BaSrMgP2 (Cm)

BaSrMgP2 was built from Ba2MgP2 (Cmc21; itself a constructed crystal) by replacing 50% of the Ba by Sr in an ordered pattern.

Method
Our DFT code relaxed the cell in r2SCAN, with our DFT code's soft PAW datasets, plane waves to 500 eV, Gaussian smearing of 0.02 eV. That geometry also served for G0W0@HSE06 (VASP). A copy was also relaxed with PBEsol (our DFT code).

Computing times, on virtual CPUs of a shared AMD EPYC server
Method | k-points | One run
r2SCAN (our DFT code) | 5×3×5 | 72 s on 1 CPU
PBEsol (our DFT code) | 5×3×5 | 39 s on 1 CPU
r2SCAN+D4 (our DFT code) | 5×3×5 | 40 s on 1 CPU
HSE06 (our DFT code) | 3×2×3 | 54 s on 1 CPU
DD-r2SCANH (VASP) | 3×2×3 | not given
G0W0@HSE06 (VASP) | 2×1×2 | not given
evGW@r2SCAN (VASP) | 2×1×2 | not given
One run is the wall time to compute the 10-atom cell from scratch, at fixed geometry with those k-points, plus any analysis of its bands, orbitals and charges, which differs between methods. One run of DD-r2SCANH (VASP) leaves out the run for its permittivity.

The G0W0@HSE06 gap is rough, as its basis and k-mesh aren't fully converged. The formation energy's elemental references include orthorhombic P.

Properties
Property | r2SCAN | G0W0@HSE06 | PBEsol
Band gap (eV) | 1.41 | 1.98 | 1.00
Formation energy (eV/atom) | −1.210 | n/a | −1.038
Volume per atom (Å³) | 28.88 | n/a | 27.88
Mean static permittivity | 15.2 | n/a | n/a

In r2SCAN the gap is indirect; the valence edge is mainly P p; the conduction edge is mainly Ba d and Sr d. evGW@r2SCAN tends to overestimate gaps. The self-consistent evGW@r2SCAN in the program VASP gives a band gap of 1.95 eV. Local-orbital rev-vdW-DF2 in the program CP2K has no result, as it failed a test of convergence.

Stability
At 0 K, r2SCAN finds no imaginary vibration at the zone centre. Its r2SCAN energy of mixing from Ba2MgP2 and Sr2MgP2 in the Cmc21 structure is +10 meV/atom.

Structure
The crystal is monoclinic (Cm). Its primitive cell in fractional coordinates:
a, b, c = 4.41, 7.847, 8.632 Å; α, β, γ = 90.47°, 75.2°, 90°
Mg 0.4055 0.6547 0.189
Mg 0.5923 0.1381 0.8154
P 0.1672 0.208 0.6655
P 0.8305 0.7322 0.3391
P 0.4441 0.2977 0.1118
P 0.5562 0.8084 0.8875
Ba 0.0434 0.5 0.9133
Ba 0.7959 0.3309 0.4082
Sr 0.9614 0.9998 0.0771
Sr 0.2035 0.8383 0.593